Relaxed structures from a DFT study of Ga on Zn's site at the I2 stacking fault on (0001) in ZnO (P63mc)

They can include metastable forms and reference structures, such as a clean host or a free molecule. Learned potentials proposed many of the starting structures, and made any amorphous part.

A guest at one site (GaO120Zn119, charge +1), relaxed in r2SCAN:
240
Lattice="9.7068 -5.6042 0 0 11.2085 0 -1.6178 -0.934 26.0828" pbc="T T T"
Zn 3.234 -0.002 -0.002
Zn 1.616 2.801 -0.002
Zn 4.852 2.801 -0.002
Zn 9.706 5.603 -0.002
O 4.851 -2.804 1.975
O 8.087 -2.804 1.976
O -0.002 -0.001 1.976
O 3.233 -0.001 1.976
O 6.469 -0.002 1.975
O 1.616 2.8 1.976
O 4.851 2.8 1.976
O 8.087 2.801 1.975
O -0.002 5.603 1.975
O 3.233 5.603 1.975
O 6.469 5.603 1.975
O 1.616 8.405 1.976
Zn 6.469 -3.738 2.598
Zn 1.616 -0.935 2.6
Zn 4.851 -0.936 2.598
Zn 8.087 -0.935 2.598
Zn -0.002 1.866 2.6
Zn 3.233 1.866 2.6
Zn 6.47 1.867 2.598
Zn 1.616 4.669 2.598
Zn 4.851 4.669 2.598
Zn 8.087 4.669 2.598
Zn -0.002 7.471 2.598
Zn 3.234 7.471 2.598
O 6.469 -3.737 4.58
O 1.616 -0.934 4.584
O 4.851 -0.934 4.581
O 8.087 -0.934 4.581
O -0.001 1.867 4.583
O 3.233 1.867 4.584
O 6.47 1.868 4.581
O 1.616 4.669 4.581
O 4.852 4.67 4.58
O 8.088 4.67 4.581
O -0.002 7.471 4.58
O 3.234 7.471 4.581
Zn 4.851 -2.802 5.197
Zn 8.087 -2.802 5.196
Zn -0.002 -0.001 5.2
Zn 3.234 -0.001 5.2
Zn 6.469 -0.001 5.197
Zn 1.616 2.802 5.2
Zn 4.852 2.802 5.196
Zn 8.088 2.802 5.197
Zn -0.001 5.603 5.197
Zn 3.233 5.603 5.197
Zn 6.47 5.604 5.197
Zn 1.616 8.405 5.196
O 4.852 -2.8 7.184
O 8.088 -2.801 7.183
O -0.002 0 7.19
O 3.235 0 7.19
O 6.468 0 7.184
O 1.617 2.803 7.19
O 4.852 2.803 7.183
O 8.088 2.805 7.184
O 0.001 5.604 7.184
O 3.233 5.604 7.184
O 6.472 5.604 7.184
O 1.617 8.407 7.183
Zn 6.469 -3.736 7.793
Zn 1.617 -0.937 7.792
Zn 4.854 -0.935 7.8
Zn 8.088 -0.933 7.793
Zn -0.004 1.87 7.792
Zn 3.237 1.87 7.792
Zn 6.471 1.868 7.793
Zn 1.617 4.673 7.8
Zn 4.852 4.671 7.793
Zn 8.086 4.67 7.8
Zn -0.002 7.472 7.793
Zn 3.235 7.472 7.793
O 6.47 -3.734 9.78
O 1.618 -0.933 9.79
O 4.847 -0.928 9.797
O 8.088 -0.932 9.78
O 0 1.87 9.79
O 3.237 1.87 9.79
O 6.473 1.871 9.78
O 1.618 4.664 9.797
O 4.855 4.673 9.781
O 8.096 4.676 9.797
O 0.001 7.473 9.781
O 3.236 7.473 9.781
Zn 4.853 -2.805 10.398
Zn 8.082 -2.796 10.395
Zn 0.001 0.002 10.374
Zn 3.235 0.002 10.374
Zn 6.475 0.004 10.397
Zn 1.618 2.803 10.374
Zn 4.861 2.808 10.395
Zn 8.09 2.799 10.397
Zn -0.004 5.608 10.397
Zn 3.24 5.608 10.398
Zn 6.468 5.608 10.397
Zn 1.618 8.4 10.395
O 4.85 -2.79 12.388
O 8.098 -2.804 12.385
O 6.462 0.002 12.388
O 0.089 0.052 12.424
O 3.152 0.052 12.424
O 1.62 2.705 12.424
O 4.849 2.801 12.386
O 8.097 2.814 12.388
O 0.008 5.597 12.388
O 3.233 5.597 12.388
O 6.485 5.607 12.388
O 1.62 8.416 12.386
Zn 8.072 -4.657 13.031
Zn 3.239 -1.888 13.031
Zn 6.476 -1.867 13.024
Ga 1.621 0.936 13.029
Zn 4.876 0.947 13.031
Zn 8.091 0.936 13.018
Zn -0.017 3.75 13.031
Zn 6.471 3.737 13.024
Zn 3.258 3.75 13.031
Zn 1.62 6.543 13.024
Zn 4.856 6.541 13.019
Zn 0.002 9.32 13.031
O 1.622 0.936 14.9
O 8.1 -4.675 14.998
O 3.241 -1.857 14.999
O 6.483 -1.87 15
O 4.85 0.93 14.998
O 8.093 0.936 14.995
O 0.013 3.735 14.998
O 3.23 3.735 14.998
O 6.467 3.734 15
O 1.622 6.549 15
O 4.857 6.54 14.995
O 0.002 9.352 14.999
Zn 6.473 -3.738 15.646
Zn 8.095 -0.929 15.646
Zn 6.477 1.867 15.646
Zn 4.855 4.675 15.646
Zn 0 7.474 15.646
Zn 3.243 7.474 15.646
Zn 1.622 -0.956 15.654
Zn 4.869 -0.939 15.651
Zn -0.017 1.882 15.654
Zn 3.261 1.882 15.654
Zn 1.621 4.686 15.651
Zn 8.081 4.665 15.65
O 6.478 -3.737 17.612
O 1.621 -0.923 17.604
O 4.858 -0.933 17.614
O 8.096 -0.935 17.612
O 0.012 1.864 17.603
O 3.23 1.864 17.604
O 6.472 1.867 17.612
O 1.621 4.672 17.614
O 4.854 4.67 17.612
O 8.092 4.671 17.614
O 0.003 7.477 17.612
O 3.239 7.477 17.612
Zn 8.093 -4.671 18.26
Zn 3.24 -1.866 18.26
Zn 6.477 -1.868 18.259
Zn 1.621 0.935 18.277
Zn 4.857 0.934 18.26
Zn 8.092 0.935 18.258
Zn 0.005 3.737 18.26
Zn 3.238 3.738 18.26
Zn 6.472 3.736 18.259
Zn 1.621 6.542 18.259
Zn 4.857 6.539 18.258
Zn 0.002 9.342 18.26
O 8.094 -4.67 20.225
O 3.236 -1.867 20.226
O 6.474 -1.868 20.226
O 1.62 0.934 20.235
O 4.854 0.935 20.226
O 8.091 0.934 20.225
O 0.003 3.734 20.225
O 3.237 3.734 20.226
O 6.473 3.736 20.226
O 1.62 6.538 20.226
O 4.856 6.538 20.225
O 0.004 9.342 20.226
Zn 6.474 -3.737 20.868
Zn 1.62 -0.936 20.876
Zn 4.856 -0.934 20.868
Zn 8.092 -0.934 20.868
Zn 0 1.869 20.875
Zn 3.24 1.869 20.876
Zn 6.474 1.868 20.868
Zn 1.62 4.67 20.868
Zn 4.855 4.67 20.868
Zn 8.091 4.67 20.868
Zn 0.002 7.472 20.868
Zn 3.238 7.472 20.868
O 6.472 -3.738 22.838
O 1.618 -0.935 22.843
O 4.854 -0.935 22.839
O 8.09 -0.935 22.838
O 0 1.867 22.843
O 3.236 1.867 22.843
O 6.471 1.867 22.838
O 1.618 4.669 22.839
O 4.853 4.669 22.838
O 8.089 4.669 22.838
O 0 7.472 22.838
O 3.236 7.472 22.838
Zn 8.088 -4.672 23.477
Zn 3.237 -1.87 23.477
Zn 6.472 -1.87 23.475
Zn 1.618 0.933 23.479
Zn 4.855 0.932 23.477
Zn 8.089 0.933 23.475
Zn 0 3.736 23.477
Zn 3.236 3.736 23.477
Zn 6.471 3.735 23.475
Zn 1.618 6.538 23.475
Zn 4.854 6.537 23.475
Zn -0.001 9.339 23.477
O 6.47 -1.87 25.449
O 8.088 0.932 25.449
O 6.47 3.735 25.449
O 1.616 6.537 25.449
O 4.853 6.537 25.449
O 8.088 -4.672 25.451
O 3.235 -1.87 25.451
O 1.617 0.932 25.453
O 4.853 0.932 25.451
O -0.001 3.735 25.451
O 3.235 3.735 25.451
O -0.001 9.339 25.451
Zn 6.47 -3.738 26.08
Zn 4.853 -0.936 26.08
Zn 8.088 -0.936 26.079
Zn 6.471 1.867 26.079
Zn 1.617 4.669 26.08
Zn 4.853 4.669 26.079
Zn -0.001 7.471 26.08
Zn 3.234 7.47 26.079

A guest at one site (GaO120Zn119, charge +1), relaxed in r2SCAN:
240
Lattice="9.7068 -5.6042 0 0 11.2085 0 -1.6178 -0.934 26.0828" pbc="T T T"
O 4.854 -2.803 1.976
O 8.09 -2.803 1.977
O 0 0 1.981
O 3.235 -0.001 1.977
O 6.471 0 1.974
O 1.617 2.801 1.977
O 4.853 2.801 1.976
O 8.089 2.803 1.977
O 0 5.605 1.976
O 3.236 5.604 1.974
O 6.472 5.604 1.977
O 1.617 8.407 1.977
Zn 6.472 -3.737 2.593
Zn 1.619 -0.935 2.596
Zn 4.853 -0.934 2.591
Zn 8.089 -0.934 2.591
Zn 0 1.869 2.596
Zn 3.235 1.867 2.593
Zn 6.471 1.868 2.591
Zn 1.618 4.67 2.591
Zn 4.853 4.67 2.591
Zn 8.088 4.669 2.596
Zn 0 7.473 2.593
Zn 3.235 7.472 2.591
O 6.473 -3.737 4.582
O 1.618 -0.935 4.586
O 4.853 -0.933 4.578
O 8.089 -0.935 4.578
O 0 1.868 4.586
O 3.234 1.867 4.582
O 6.473 1.868 4.578
O 1.618 4.669 4.578
O 4.854 4.671 4.578
O 8.089 4.67 4.586
O 0 7.474 4.582
O 3.234 7.472 4.578
Zn 4.853 -2.802 5.187
Zn 8.087 -2.8 5.193
Zn 0 0 5.187
Zn 3.239 0 5.193
Zn 6.471 0 5.189
Zn 1.62 2.804 5.193
Zn 4.854 2.802 5.187
Zn 8.088 2.799 5.193
Zn 0 5.603 5.187
Zn 3.236 5.604 5.189
Zn 6.469 5.605 5.193
Zn 1.619 8.403 5.193
O 4.855 -2.803 7.174
O 8.093 -2.803 7.189
O 0 0 7.191
O 3.233 -0.003 7.189
O 6.471 0 7.177
O 1.614 2.801 7.189
O 4.852 2.801 7.174
O 8.088 2.806 7.189
O 0 5.606 7.174
O 3.236 5.604 7.177
O 6.474 5.601 7.189
O 1.619 8.41 7.189
Zn 6.467 -3.734 7.791
Zn 1.621 -0.936 7.768
Zn 4.858 -0.938 7.79
Zn 8.09 -0.928 7.79
Zn 0 1.872 7.769
Zn 3.239 1.87 7.791
Zn 6.465 1.865 7.79
Zn 1.617 4.676 7.79
Zn 4.848 4.666 7.79
Zn 8.085 4.668 7.769
Zn 0 7.467 7.791
Zn 3.241 7.469 7.791
O 6.479 -3.741 9.776
O 1.533 -0.885 9.81
O 4.843 -0.936 9.775
O 8.096 -0.942 9.775
O 0 1.77 9.81
O 3.228 1.863 9.776
O 6.475 1.878 9.775
O 1.611 4.662 9.775
O 4.864 4.668 9.775
O 8.174 4.719 9.81
O 0 7.481 9.776
O 3.232 7.482 9.775
Zn 4.857 -2.805 10.413
Zn 8.071 -2.789 10.416
Ga 0 0 10.406
Zn 3.256 0.009 10.416
Zn 6.471 0 10.404
Zn 1.636 2.815 10.416
Zn 4.849 2.8 10.413
Zn 8.087 2.779 10.416
Zn 0 5.609 10.413
Zn 3.236 5.604 10.404
Zn 6.451 5.613 10.416
Zn 1.62 8.384 10.416
O 0 0 12.28
O 4.862 -2.807 12.388
O 8.099 -2.805 12.384
O 3.228 -0.008 12.384
O 6.471 0 12.381
O 1.608 2.799 12.384
O 4.845 2.797 12.388
O 8.086 2.812 12.384
O 0 5.614 12.388
O 3.235 5.604 12.381
O 6.478 5.597 12.384
O 1.621 8.416 12.384
Zn 8.068 -4.658 13.037
Zn 3.248 -1.876 13.039
Zn 6.474 -1.865 13.034
Zn 1.638 0.946 13.037
Zn 4.854 0.929 13.034
Zn 8.084 0.935 13.034
Zn 3.232 3.739 13.034
Zn 6.458 3.729 13.039
Zn 0 3.751 13.039
Zn 1.622 6.539 13.034
Zn 4.852 6.534 13.034
Zn 0 9.316 13.037
O 8.099 -4.676 14.991
O 3.238 -1.87 15.007
O 6.477 -1.871 15.004
O 1.607 0.928 14.991
O 4.848 0.93 15.004
O 8.088 0.94 15.004
O 0 3.739 15.007
O 3.23 3.734 15.004
O 6.468 3.734 15.007
O 1.619 6.544 15.004
O 4.858 6.534 15.004
O 0 9.352 14.991
Zn 6.475 -3.739 15.649
Zn 3.231 1.865 15.649
Zn 0 7.477 15.649
Zn 1.623 -0.937 15.655
Zn 4.858 -0.938 15.654
Zn 8.089 -0.928 15.654
Zn 0 1.875 15.655
Zn 6.466 1.865 15.653
Zn 1.617 4.676 15.654
Zn 4.848 4.667 15.653
Zn 8.083 4.667 15.655
Zn 3.241 7.47 15.654
O 6.474 -3.738 17.615
O 1.617 -0.934 17.618
O 4.854 -0.935 17.62
O 8.089 -0.933 17.62
O 0 1.868 17.618
O 3.232 1.866 17.615
O 6.47 1.868 17.62
O 1.617 4.672 17.62
O 4.852 4.669 17.62
O 8.089 4.67 17.618
O 0 7.476 17.615
O 3.237 7.472 17.62
Zn 8.09 -4.671 18.264
Zn 3.236 -1.869 18.262
Zn 6.473 -1.87 18.261
Zn 1.617 0.933 18.265
Zn 4.851 0.933 18.261
Zn 8.089 0.936 18.261
Zn 0 3.737 18.262
Zn 3.234 3.735 18.261
Zn 6.47 3.736 18.262
Zn 1.617 6.54 18.261
Zn 4.855 6.538 18.261
Zn 0 9.341 18.264
O 8.09 -4.67 20.233
O 3.235 -1.868 20.233
O 6.472 -1.869 20.232
O 1.618 0.934 20.234
O 4.853 0.934 20.232
O 8.09 0.935 20.232
O 0 3.736 20.233
O 3.235 3.735 20.232
O 6.472 3.736 20.232
O 1.617 6.539 20.232
O 4.854 6.538 20.232
O 0 9.341 20.233
Zn 6.471 -3.736 20.87
Zn 1.618 -0.934 20.871
Zn 4.854 -0.934 20.868
Zn 8.089 -0.934 20.868
Zn 0 1.868 20.871
Zn 3.236 1.868 20.87
Zn 6.471 1.868 20.868
Zn 1.618 4.671 20.868
Zn 4.853 4.67 20.868
Zn 8.089 4.67 20.87
Zn 0 7.472 20.87
Zn 3.236 7.472 20.868
O 6.471 -3.737 22.844
O 1.617 -0.934 22.845
O 4.853 -0.934 22.843
O 8.089 -0.934 22.843
O 0 1.868 22.845
O 3.235 1.868 22.844
O 6.471 1.868 22.843
O 1.618 4.67 22.843
O 4.853 4.67 22.843
O 8.089 4.67 22.844
O 0 7.472 22.844
O 3.236 7.472 22.843
Zn 8.089 -4.671 23.475
Zn 3.236 -1.869 23.473
Zn 6.471 -1.868 23.473
Zn 1.618 0.934 23.474
Zn 4.854 0.934 23.473
Zn 8.089 0.934 23.473
Zn 0 3.736 23.473
Zn 3.236 3.736 23.473
Zn 6.471 3.736 23.474
Zn 1.618 6.538 23.473
Zn 4.853 6.538 23.473
Zn 0 9.34 23.475
O 8.089 -4.671 25.454
O 3.235 -1.868 25.452
O 6.471 -1.869 25.452
O 1.618 0.934 25.453
O 4.854 0.934 25.452
O 8.089 0.934 25.452
O 0 3.736 25.452
O 3.236 3.736 25.452
O 6.472 3.736 25.453
O 1.618 6.538 25.452
O 4.854 6.538 25.452
O -0.001 9.341 25.454
Zn 3.236 -3.737 26.075
Zn 6.471 -3.737 26.076
Zn -1.618 -0.934 26.079
Zn 1.617 -0.934 26.076
Zn 4.853 -0.934 26.074
Zn 0 1.868 26.076
Zn 3.236 1.868 26.075
Zn 6.471 1.868 26.076
Zn -1.618 4.67 26.075
Zn 1.618 4.67 26.074
Zn 4.854 4.67 26.076
Zn 0 7.472 26.076

A guest at one site (GaO120Zn119, charge +1), relaxed in r2SCAN:
240
Lattice="9.7068 -5.6042 0 0 11.2085 0 -1.6178 -0.934 26.0828" pbc="T T T"
Zn 4.854 -2.802 -0.002
Zn 8.09 -2.802 -0.002
Zn 0.001 0 -0.002
Zn 3.236 -0.001 0
Zn 6.472 -0.001 0
Zn 1.618 2.803 0
Zn 4.854 2.802 0.002
Zn 8.091 2.803 0
Zn 0.001 5.604 -0.002
Zn 3.235 5.605 0
Zn 6.473 5.605 0
Zn 1.619 8.406 -0.002
O 4.854 -2.802 1.972
O 8.09 -2.802 1.972
O 0.001 0 1.972
O 3.236 0 1.974
O 6.472 0 1.974
O 1.618 2.802 1.974
O 4.854 2.802 1.976
O 8.09 2.802 1.974
O 0.001 5.604 1.972
O 3.236 5.604 1.974
O 6.472 5.604 1.974
O 1.618 8.406 1.972
Zn 6.472 -3.736 2.603
Zn 1.618 -0.934 2.603
Zn 4.854 -0.934 2.603
Zn 8.09 -0.934 2.602
Zn 0 1.868 2.603
Zn 3.236 1.868 2.605
Zn 6.472 1.868 2.604
Zn 1.618 4.67 2.603
Zn 4.854 4.67 2.604
Zn 8.09 4.67 2.603
Zn 0.001 7.472 2.603
Zn 3.236 7.473 2.602
O 6.472 -3.736 4.581
O 1.619 -0.933 4.581
O 4.853 -0.934 4.582
O 8.089 -0.934 4.581
O 0.001 1.869 4.581
O 3.236 1.868 4.583
O 6.471 1.869 4.582
O 1.618 4.67 4.582
O 4.854 4.67 4.582
O 8.09 4.671 4.581
O 0.001 7.473 4.581
O 3.236 7.472 4.581
Zn 4.853 -2.802 5.204
Zn 8.09 -2.802 5.204
Zn 0.001 0.001 5.204
Zn 3.236 0 5.206
Zn 6.472 0 5.204
Zn 1.618 2.802 5.206
Zn 4.854 2.802 5.206
Zn 8.089 2.803 5.204
Zn 0 5.604 5.204
Zn 3.236 5.604 5.204
Zn 6.472 5.604 5.204
Zn 1.619 8.407 5.204
O 4.853 -2.801 7.187
O 8.09 -2.801 7.187
O 0 0.001 7.187
O 3.236 0.001 7.189
O 6.471 0.001 7.187
O 1.618 2.803 7.189
O 4.853 2.803 7.189
O 8.088 2.803 7.187
O 0 5.604 7.187
O 3.236 5.605 7.187
O 6.471 5.604 7.187
O 1.619 8.408 7.187
Zn 6.471 -3.736 7.8
Zn 1.617 -0.933 7.805
Zn 4.854 -0.933 7.805
Zn 8.088 -0.933 7.804
Zn 0 1.868 7.805
Zn 3.236 1.869 7.807
Zn 6.472 1.868 7.805
Zn 1.618 4.671 7.805
Zn 4.853 4.671 7.805
Zn 8.09 4.671 7.803
Zn 0 7.473 7.8
Zn 3.236 7.472 7.804
O 6.471 -3.735 9.785
O 1.617 -0.932 9.793
O 4.854 -0.932 9.793
O 8.087 -0.932 9.791
O 0.001 1.868 9.793
O 3.236 1.869 9.796
O 6.471 1.868 9.792
O 1.619 4.671 9.793
O 4.853 4.671 9.792
O 8.092 4.673 9.791
O 0 7.473 9.785
O 3.236 7.47 9.791
Zn 4.855 -2.803 10.4
Zn 8.087 -2.801 10.4
Zn 0 0.001 10.408
Zn 3.236 -0.001 10.401
Zn 6.472 0.001 10.408
Zn 1.616 2.804 10.402
Zn 4.856 2.805 10.401
Zn 8.091 2.803 10.4
Zn -0.001 5.607 10.4
Zn 3.236 5.606 10.408
Zn 6.473 5.607 10.4
Zn 1.617 8.406 10.4
O 4.854 -2.805 12.393
O 8.087 -2.801 12.394
O 0.008 0.004 12.411
O 3.236 0 12.406
O 6.463 0.004 12.411
O 1.618 2.802 12.406
O 4.854 2.802 12.406
O 8.091 2.803 12.393
O -0.002 5.605 12.393
O 3.236 5.595 12.411
O 6.474 5.605 12.393
O 1.618 8.404 12.393
Zn 8.086 -4.667 13.012
Zn 3.236 -1.878 13.008
Zn 6.47 -1.873 13.012
Zn 1.619 0.934 12.992
Zn 4.852 0.934 12.992
Zn 8.092 0.937 13.012
Zn -0.008 3.741 13.008
Zn 3.236 3.735 12.992
Zn 6.48 3.741 13.009
Zn 1.614 6.539 13.012
Zn 4.858 6.539 13.012
Zn 0.001 9.336 13.012
O 8.102 -4.67 15.002
O 3.236 -1.864 14.999
O 6.465 -1.859 15.002
O 8.078 0.935 15.002
O 1.705 0.983 15.042
O 4.767 0.983 15.042
O 3.236 3.635 15.042
O 0.005 3.733 14.999
O 6.468 3.733 14.999
O 1.623 6.526 15.002
O 4.849 6.526 15.002
O 0.008 9.349 15.002
Zn 6.472 -3.737 15.631
Zn 1.62 -0.958 15.644
Zn 4.852 -0.958 15.644
Zn 8.09 -0.935 15.636
Zn -0.019 1.881 15.644
Ga 3.236 1.867 15.647
Zn 6.491 1.881 15.644
Zn 1.597 4.68 15.644
Zn 4.875 4.68 15.644
Zn 8.09 4.669 15.636
Zn 0.001 7.472 15.631
Zn 3.236 7.472 15.636
O 3.236 1.867 17.514
O 6.472 -3.737 17.602
O 1.624 -0.929 17.607
O 4.849 -0.929 17.607
O 8.088 -0.934 17.607
O 0.008 1.869 17.607
O 6.465 1.869 17.607
O 1.621 4.662 17.607
O 4.852 4.662 17.607
O 8.091 4.67 17.607
O 0.001 7.471 17.602
O 3.236 7.47 17.607
Zn 8.087 -4.67 18.251
Zn 3.236 -1.877 18.259
Zn 6.473 -1.872 18.251
Zn 1.597 0.921 18.264
Zn 4.876 0.921 18.264
Zn 8.093 0.934 18.252
Zn -0.006 3.74 18.259
Zn 6.479 3.74 18.259
Zn 3.236 3.76 18.264
Zn 1.617 6.54 18.251
Zn 4.856 6.54 18.251
Zn 0 9.337 18.251
O 8.093 -4.669 20.217
O 3.237 -1.868 20.221
O 6.47 -1.867 20.217
O 1.628 0.939 20.212
O 4.846 0.939 20.213
O 8.087 0.935 20.217
O 0.002 3.736 20.221
O 3.237 3.726 20.212
O 6.472 3.736 20.222
O 1.619 6.535 20.217
O 4.854 6.535 20.217
O 0.003 9.342 20.217
Zn 6.472 -3.736 20.863
Zn 1.619 -0.935 20.867
Zn 4.854 -0.935 20.867
Zn 8.089 -0.933 20.865
Zn 0 1.868 20.867
Zn 3.237 1.868 20.885
Zn 6.473 1.869 20.867
Zn 1.618 4.67 20.867
Zn 4.855 4.67 20.867
Zn 8.092 4.671 20.865
Zn 0.001 7.472 20.863
Zn 3.237 7.47 20.865
O 6.472 -3.736 22.831
O 1.619 -0.932 22.832
O 4.854 -0.932 22.832
O 8.09 -0.934 22.832
O 0.003 1.867 22.832
O 3.237 1.868 22.843
O 6.47 1.867 22.832
O 1.62 4.669 22.832
O 4.853 4.669 22.832
O 8.09 4.67 22.832
O 0.001 7.472 22.831
O 3.237 7.472 22.832
Zn 8.089 -4.67 23.474
Zn 3.236 -1.868 23.475
Zn 6.472 -1.869 23.474
Zn 1.617 0.933 23.482
Zn 4.856 0.933 23.482
Zn 8.09 0.934 23.474
Zn 0.001 3.736 23.475
Zn 3.237 3.738 23.482
Zn 6.472 3.736 23.475
Zn 1.618 6.538 23.474
Zn 4.855 6.538 23.474
Zn 0.001 9.34 23.474
O 8.09 -4.67 25.444
O 3.236 -1.868 25.444
O 6.472 -1.868 25.444
O 1.618 0.934 25.449
O 4.855 0.934 25.45
O 8.09 0.934 25.444
O 0.001 3.736 25.444
O 3.236 3.736 25.45
O 6.472 3.736 25.445
O 1.619 6.538 25.444
O 4.854 6.538 25.444
O 0.001 9.34 25.444
